Relaxed surfaces of Cu2HgSiTe4 (I-42m)

Miller indices refer to the conventional cell with roughly a = 6.2 Å, c = 12.0 Å. A slab's termination, or an adsorbate's site, needn't be the most stable one. Unless it was free, the lattice is the bulk crystal's, which may come from another functional.

A (001) slab (4 Cu, 2 Hg, 2 Si and 8 Te atoms), relaxed in RPBE:
16
Lattice="6.3065 0 0 0 6.3065 0 0 0 26.3336" pbc="T T F"
Cu 0 3.153 8.325
Te 1.522 1.239 8.5
Te 4.785 5.068 8.5
Hg 3.153 3.153 10.049
Si 0 0 10.195
Te 4.868 1.462 11.784
Te 1.438 4.845 11.784
Cu 3.153 0 13.142
Cu 0 3.153 13.191
Te 1.715 1.691 14.55
Te 4.592 4.615 14.55
Si 3.153 3.153 16.138
Hg 0 0 16.284
Te 4.675 1.915 17.834
Te 1.632 4.392 17.834
Cu 3.153 0 18.009

A (001) slab with N added as an adsorbate (4 Cu, 2 Hg, 1 N, 2 Si and 8 Te atoms, net moment 0.6 μB), relaxed in RPBE with the first 11 atoms held:
17
Lattice="6.3065 0 0 0 6.3065 0 0 0 26.3336" pbc="T T F"
Cu 0 3.153 7.075
Te 1.522 1.239 7.25
Te 4.785 5.068 7.25
Hg 3.153 3.153 8.799
Si 0 0 8.945
Te 4.868 1.462 10.534
Te 1.438 4.845 10.534
Cu 3.153 0 11.892
Cu 0 3.153 11.941
Te 1.715 1.691 13.3
Te 4.592 4.615 13.3
N 2.649 2.113 15.037
Hg 6.275 6.305 15.053
Si 3.589 3.489 15.43
Cu 3.304 0.795 16.322
Te 5.317 2.284 16.888
Te 2.098 5.011 16.874

A (001) slab (4 Cu, 2 Hg, 2 Si and 8 Te atoms), relaxed in RPBE with the first 11 atoms held:
16
Lattice="6.3065 0 0 0 6.3065 0 0 0 26.3336" pbc="T T F"
Cu 0 3.153 7.075
Te 1.522 1.239 7.25
Te 4.785 5.068 7.25
Hg 3.153 3.153 8.799
Si 0 0 8.945
Te 4.868 1.462 10.534
Te 1.438 4.845 10.534
Cu 3.153 0 11.892
Cu 0 3.153 11.941
Te 1.715 1.691 13.3
Te 4.592 4.615 13.3
Si 3.099 3.18 14.894
Hg 6.016 6.192 15.214
Cu 2.358 0.551 15.699
Te 4.407 1.827 16.626
Te 1.738 4.523 16.606

A (001) slab with O added as an adsorbate (4 Cu, 2 Hg, 1 O, 2 Si and 8 Te atoms), relaxed in RPBE with the first 11 atoms held:
17
Lattice="6.3065 0 0 0 6.3065 0 0 0 26.3336" pbc="T T F"
Cu 0 3.153 7.075
Te 1.522 1.239 7.25
Te 4.785 5.068 7.25
Hg 3.153 3.153 8.799
Si 0 0 8.945
Te 4.868 1.462 10.534
Te 1.438 4.845 10.534
Cu 3.153 0 11.892
Cu 0 3.153 11.941
Te 1.715 1.691 13.3
Te 4.592 4.615 13.3
O 2.85 2.073 14.989
Hg 0.016 0.035 15.051
Si 3.655 3.461 15.435
Cu 3.786 0.55 16.605
Te 2.146 5.007 16.801
Te 5.426 2.384 16.929

A (001) slab with CO added as an adsorbate (1 C, 4 Cu, 2 Hg, 1 O, 2 Si and 8 Te atoms), relaxed in RPBE with the first 11 atoms held:
18
Lattice="6.3065 0 0 0 6.3065 0 0 0 26.3336" pbc="T T F"
Cu 0 3.153 7.075
Te 1.522 1.239 7.25
Te 4.785 5.068 7.25
Hg 3.153 3.153 8.799
Si 0 0 8.945
Te 4.868 1.462 10.534
Te 1.438 4.845 10.534
Cu 3.153 0 11.892
Cu 0 3.153 11.941
Te 1.715 1.691 13.3
Te 4.592 4.615 13.3
Si 3.152 3.162 14.882
Hg 6.283 0.005 15.017
Te 4.584 1.808 16.551
Te 1.671 4.45 16.561
Cu 2.697 0.31 17.477
C 1.964 0.861 19.092
O 1.584 1.188 20.127

A (001) slab (4 Cu, 2 Hg, 2 Si and 8 Te atoms), relaxed in RPBE with the first 11 atoms held:
16
Lattice="6.3065 0 0 0 6.3065 0 0 0 26.3336" pbc="T T F"
Cu 0 3.153 7.075
Te 1.522 1.239 7.25
Te 4.785 5.068 7.25
Hg 3.153 3.153 8.799
Si 0 0 8.945
Te 4.868 1.462 10.534
Te 1.438 4.845 10.534
Cu 3.153 0 11.892
Cu 0 3.153 11.941
Te 1.715 1.691 13.3
Te 4.592 4.615 13.3
Si 3.154 3.152 14.884
Hg 0.005 0.001 15.04
Te 4.673 1.913 16.582
Te 1.634 4.384 16.582
Cu 3.151 6.303 16.755

A (001) slab with H added as an adsorbate (4 Cu, 1 H, 2 Hg, 2 Si and 8 Te atoms, net moment 1 μB), relaxed in RPBE with the first 11 atoms held:
17
Lattice="6.3065 0 0 0 6.3065 0 0 0 26.3336" pbc="T T F"
Cu 0 3.153 7.075
Te 1.522 1.239 7.25
Te 4.785 5.068 7.25
Hg 3.153 3.153 8.799
Si 0 0 8.945
Te 4.868 1.462 10.534
Te 1.438 4.845 10.534
Cu 3.153 0 11.892
Cu 0 3.153 11.941
Te 1.715 1.691 13.3
Te 4.592 4.615 13.3
Si 3.172 3.146 14.889
Hg 0.038 6.243 15.029
Te 4.674 1.847 16.534
Te 1.7 4.434 16.605
Cu 2.853 0.291 17.311
H 1.841 0.23 18.458

A (001) slab with H added as an adsorbate (4 Cu, 1 H, 2 Hg, 2 Si and 8 Te atoms), relaxed in RPBE with the first 11 atoms held:
17
Lattice="6.3065 0 0 0 6.3065 0 0 0 26.3336" pbc="T T F"
Cu 0 3.153 7.075
Te 1.522 1.239 7.25
Te 4.785 5.068 7.25
Hg 3.153 3.153 8.799
Si 0 0 8.945
Te 4.868 1.462 10.534
Te 1.438 4.845 10.534
Cu 3.153 0 11.892
Cu 0 3.153 11.941
Te 1.715 1.691 13.3
Te 4.592 4.615 13.3
H 0.811 0.797 14.489
Si 3.19 3.182 14.927
Hg 5.92 5.891 15.836
Te 4.531 2.073 16.818
Te 1.84 4.268 16.832
Cu 3.244 6.284 16.834

A (001) slab with H added as an adsorbate (4 Cu, 1 H, 2 Hg, 2 Si and 8 Te atoms), relaxed in RPBE with the first 11 atoms held:
17
Lattice="6.3065 0 0 0 6.3065 0 0 0 26.3336" pbc="T T F"
Cu 0 3.153 7.075
Te 1.522 1.239 7.25
Te 4.785 5.068 7.25
Hg 3.153 3.153 8.799
Si 0 0 8.945
Te 4.868 1.462 10.534
Te 1.438 4.845 10.534
Cu 3.153 0 11.892
Cu 0 3.153 11.941
Te 1.715 1.691 13.3
Te 4.592 4.615 13.3
Si 3.081 3.129 14.872
Hg 6.049 6.206 15.19
H 0.782 0.917 16.421
Cu 2.232 0.212 16.486
Te 4.211 1.748 16.684
Te 1.618 4.092 16.687

A (001) slab with H added as an adsorbate (4 Cu, 1 H, 2 Hg, 2 Si and 8 Te atoms), relaxed in RPBE with the first 11 atoms held:
17
Lattice="6.3065 0 0 0 6.3065 0 0 0 26.3336" pbc="T T F"
Cu 0 3.153 7.075
Te 1.522 1.239 7.25
Te 4.785 5.068 7.25
Hg 3.153 3.153 8.799
Si 0 0 8.945
Te 4.868 1.462 10.534
Te 1.438 4.845 10.534
Cu 3.153 0 11.892
Cu 0 3.153 11.941
Te 1.715 1.691 13.3
Te 4.592 4.615 13.3
Si 3.122 3.227 14.814
H 1.661 0.762 14.987
Hg 5.487 5.638 16.084
Cu 2.671 0.171 16.244
Te 4.356 1.981 16.668
Te 1.647 4.273 16.675

A (001) slab with Cu2Te4 beyond the crystal's formula (10 Cu, 4 Hg, 4 Si and 20 Te atoms), relaxed in r2SCAN+rVV10:
38
Lattice="6.1159 0 0 0 12.2318 0 0 0 28.7396" pbc="T T F"
Te 1.05 0.932 7.113
Te 5.066 11.291 7.114
Cu 3.057 12.228 8.404
Cu 0.514 2.471 8.985
Cu 5.601 9.758 8.991
Te 4.39 1.67 9.837
Te 1.764 4.475 9.766
Te 4.349 7.755 9.772
Te 1.728 10.554 9.84
Hg 0.003 6.116 11.255
Hg 0.001 12.228 11.374
Si 3.037 3.099 11.457
Si 3.08 9.13 11.467
Te 1.633 1.652 13.024
Te 4.497 4.497 13.001
Te 1.62 7.729 13.009
Te 4.483 10.583 13.03
Cu 3.064 0.012 14.36
Cu 6.112 3.071 14.379
Cu 3.054 6.102 14.361
Cu 0.006 9.162 14.38
Te 4.678 1.444 15.731
Te 1.439 4.676 15.739
Te 4.691 7.522 15.715
Te 1.425 10.823 15.709
Si 0.022 0.044 17.273
Si 6.095 6.075 17.282
Hg 3.059 9.177 17.365
Hg 3.06 3.058 17.485
Te 1.332 7.503 18.903
Te 4.786 10.852 18.9
Te 1.291 1.419 18.968
Te 4.822 4.699 18.974
Cu 2.543 11.648 19.748
Cu 3.571 6.703 19.755
Cu 6.115 9.177 20.336
Te 4.108 8.242 21.627
Te 2.008 10.115 21.625

A (001) slab with HgSiTe4 beyond the crystal's formula (6 Cu, 4 Hg, 4 Si and 16 Te atoms), relaxed in r2SCAN+rVV10:
30
Lattice="6.1159 0 0 0 12.2318 0 0 0 26.0399" pbc="T T F"
Te 4.585 1.903 8.436
Cu 3.088 12.227 8.432
Te 1.771 4.526 8.454
Te 4.366 7.743 8.476
Te 1.55 10.35 8.459
Hg 0.011 6.12 9.906
Hg 6.079 12.216 9.93
Si 3.056 3.146 10.062
Si 3.055 9.088 10.09
Te 1.642 1.639 11.609
Te 4.496 4.511 11.682
Te 1.614 7.729 11.716
Te 4.456 10.578 11.661
Cu 3.036 -0.001 13.002
Cu 0.015 3.051 12.989
Cu 6.094 9.175 13.038
Cu 3.073 6.123 13.051
Te 4.672 1.445 14.324
Te 1.438 4.663 14.358
Te 4.7 7.535 14.431
Te 1.398 10.828 14.379
Si 6.112 0.086 15.95
Si 6.114 6.028 15.978
Hg 3.069 3.054 16.134
Hg 3.021 9.189 16.11
Te 1.308 1.431 17.564
Te 4.829 4.648 17.586
Te 1.527 7.271 17.604
Cu 0.03 9.179 17.608
Te 4.608 11.056 17.581

A (001) slab (4 Cu, 2 Hg, 2 Si and 8 Te atoms), relaxed in r2SCAN+rVV10:
16
Lattice="6.1159 0 0 0 6.1159 0 0 0 26.0399" pbc="T T F"
Te 1.867 1.535 8.438
Cu 0 3.058 8.387
Te 4.249 4.581 8.438
Hg 0 0 9.99
Si 3.058 3.058 10.097
Te 4.498 1.66 11.672
Te 1.618 4.456 11.672
Cu 3.058 0 12.972
Cu 0 3.058 13.068
Te 1.44 1.398 14.368
Te 4.676 4.717 14.368
Si 0 0 15.943
Hg 3.058 3.058 16.049
Te 4.925 1.523 17.602
Te 1.191 4.593 17.602
Cu 3.058 0 17.653

A (001) slab with Cu2Hg2Te4 beyond the crystal's formula (10 Cu, 6 Hg, 4 Si and 20 Te atoms), relaxed in r2SCAN+rVV10:
40
Lattice="6.1159 0 0 0 12.2318 0 0 0 31.9299" pbc="T T F"
Hg 6.11 0.012 8.383
Te 1.917 1.834 8.603
Te 4.188 10.421 8.589
Cu 3.058 0.011 10.007
Cu 5.594 9.651 10.526
Cu 0.521 2.588 10.553
Te 1.433 4.832 11.292
Te 4.691 7.406 11.276
Te 1.453 10.828 11.54
Te 4.663 1.4 11.558
Si 0.001 6.126 12.943
Hg 2.915 3.191 12.99
Hg 3.197 9.038 12.968
Si 0.001 12.22 13.097
Te 1.429 1.417 14.65
Te 4.717 4.726 14.576
Te 1.392 7.542 14.579
Te 4.698 10.775 14.653
Cu 0.001 3.088 15.947
Cu 3.062 6.146 15.914
Cu 0.004 9.144 16.015
Cu 3.059 12.202 15.982
Te 4.487 1.641 17.28
Te 1.64 4.515 17.277
Te 4.45 7.748 17.35
Te 1.659 10.563 17.354
Si 3.059 3.069 18.833
Hg 5.973 12.099 18.94
Hg 0.139 6.251 18.962
Si 3.059 9.164 18.987
Te 1.605 1.658 20.372
Te 4.511 4.462 20.39
Te 4.491 10.458 20.637
Te 1.633 7.884 20.654
Cu 3.579 0.47 21.377
Cu 2.536 5.639 21.404
Cu 0 3.047 21.922
Te 4.975 1.224 23.327
Te 1.13 4.869 23.34
Hg 3.052 3.046 23.547

A (001) slab with HgSiTe4 beyond the crystal's formula (2 Cu, 2 Hg, 2 Si and 8 Te atoms), relaxed in r2SCAN+rVV10:
14
Lattice="6.1159 0 0 0 6.1159 0 0 0 23.3402" pbc="T T F"
Te 1.356 1.356 7.131
Te 4.76 4.76 7.131
Hg 3.058 3.058 8.533
Si 0 0 8.726
Te 4.682 1.434 10.319
Te 1.434 4.682 10.319
Cu 3.058 0 11.67
Cu 0 3.058 11.67
Te 1.624 1.624 13.021
Te 4.492 4.492 13.021
Si 3.058 3.058 14.614
Hg 0 0 14.807
Te 4.414 1.702 16.209
Te 1.702 4.414 16.209

A (001) slab with Hg2Te6 beyond the crystal's formula (8 Cu, 6 Hg, 4 Si and 22 Te atoms), relaxed in r2SCAN+rVV10:
40
Lattice="6.1159 0 0 0 12.2318 0 0 0 29.2302" pbc="T T F"
Te 4.645 0.731 7.012
Te 1.053 9.985 7.41
Te 5.686 7.419 8.331
Si 6.086 11.92 8.739
Hg 3.817 2.631 8.789
Hg 3.212 9.064 9.127
Te 1.373 1.393 10.075
Te 4.677 4.879 10.077
Te 1.311 7.51 10.564
Te 4.704 10.878 10.597
Cu 5.999 3.061 11.397
Cu 2.88 0.109 11.664
Cu 3.029 5.888 11.706
Cu 6.108 9.191 11.895
Te 4.381 1.744 12.941
Te 1.446 4.395 12.993
Te 4.273 7.743 13.005
Te 1.589 10.686 13.137
Hg 5.828 0 14.615
Si 2.927 3.06 14.568
Hg 5.984 6.116 14.615
Si 2.927 9.172 14.662
Te 1.589 1.546 16.094
Te 4.273 4.489 16.225
Te 1.446 7.837 16.237
Te 4.381 10.487 16.289
Cu 6.108 3.041 17.335
Cu 3.029 6.344 17.524
Cu 2.88 12.122 17.567
Cu 5.999 9.171 17.834
Te 4.704 1.354 18.634
Te 1.311 4.722 18.666
Te 4.677 7.352 19.153
Te 1.373 10.838 19.155
Hg 3.212 3.168 20.103
Hg 3.817 9.6 20.442
Si 6.086 0.312 20.491
Te 5.686 4.813 20.899
Te 1.053 2.247 21.82
Te 4.645 11.5 22.218

A (001) slab with CO added as an adsorbate (1 C, 4 Cu, 2 Hg, 1 O, 2 Si and 8 Te atoms), relaxed in r2SCAN+rVV10 with the first 9 atoms held:
18
Lattice="6.1159 0 0 0 6.1159 0 0 0 26.0399" pbc="T T F"
Cu 0 3.058 7.137
Te 1.867 1.535 7.188
Te 4.249 4.581 7.188
Hg 0 0 8.74
Si 3.058 3.058 8.847
Te 4.498 1.659 10.421
Te 1.618 4.456 10.421
Cu 3.058 0 11.722
Cu 0 3.058 11.818
Te 1.434 1.407 13.119
Te 4.69 4.719 13.12
Si 0.008 0.011 14.692
Hg 3.071 3.046 14.771
Te 4.754 1.383 16.325
Te 1.2 4.596 16.317
Cu 3.479 5.413 16.969
C 4.195 4.447 18.351
O 4.552 3.954 19.31

A (001) slab (4 Cu, 2 Hg, 2 Si and 8 Te atoms), relaxed in r2SCAN+rVV10 with the first 9 atoms held:
16
Lattice="6.1159 0 0 0 6.1159 0 0 0 26.0399" pbc="T T F"
Cu 0 3.058 7.137
Te 1.867 1.535 7.188
Te 4.249 4.581 7.188
Hg 0 0 8.74
Si 3.058 3.058 8.847
Te 4.498 1.659 10.421
Te 1.618 4.456 10.421
Cu 3.058 0 11.722
Cu 0 3.058 11.818
Te 1.441 1.396 13.119
Te 4.677 4.718 13.12
Si 0.009 6.11 14.691
Hg 3.064 3.054 14.804
Te 4.933 1.517 16.347
Te 1.198 4.588 16.355
Cu 3.062 6.113 16.391

A (001) slab (4 Cu, 2 Hg, 2 Si and 8 Te atoms), relaxed in HSE06+D4 with the first 9 atoms held:
16
Lattice="6.1159 0 0 0 6.1159 0 0 0 26.0399" pbc="T T F"
Cu 0 3.058 7.137
Te 1.867 1.535 7.188
Te 4.249 4.581 7.188
Hg 0 0 8.74
Si 3.058 3.058 8.847
Te 4.498 1.659 10.421
Te 1.618 4.456 10.421
Cu 3.058 0 11.722
Cu 0 3.058 11.818
Te 1.434 1.389 13.122
Te 4.682 4.726 13.122
Si 0 0 14.666
Hg 3.058 3.058 14.746
Te 4.932 1.536 16.286
Te 1.184 4.58 16.286
Cu 3.058 0 16.398

A (001) slab with CO added as an adsorbate (1 C, 4 Cu, 2 Hg, 1 O, 2 Si and 8 Te atoms), relaxed in HSE06+D4 with the first 9 atoms held:
18
Lattice="6.1159 0 0 0 6.1159 0 0 0 26.0399" pbc="T T F"
Cu 0 3.058 7.137
Te 1.867 1.535 7.188
Te 4.249 4.581 7.188
Hg 0 0 8.74
Si 3.058 3.058 8.847
Te 4.498 1.659 10.421
Te 1.618 4.456 10.421
Cu 3.058 0 11.722
Cu 0 3.058 11.818
Te 1.432 1.4 13.117
Te 4.694 4.726 13.129
Si 0.009 0.018 14.662
Hg 3.052 3.05 14.729
Te 4.79 1.427 16.26
Te 1.204 4.606 16.261
Cu 3.459 5.494 16.937
C 4.221 4.524 18.346
O 4.62 4.051 19.286
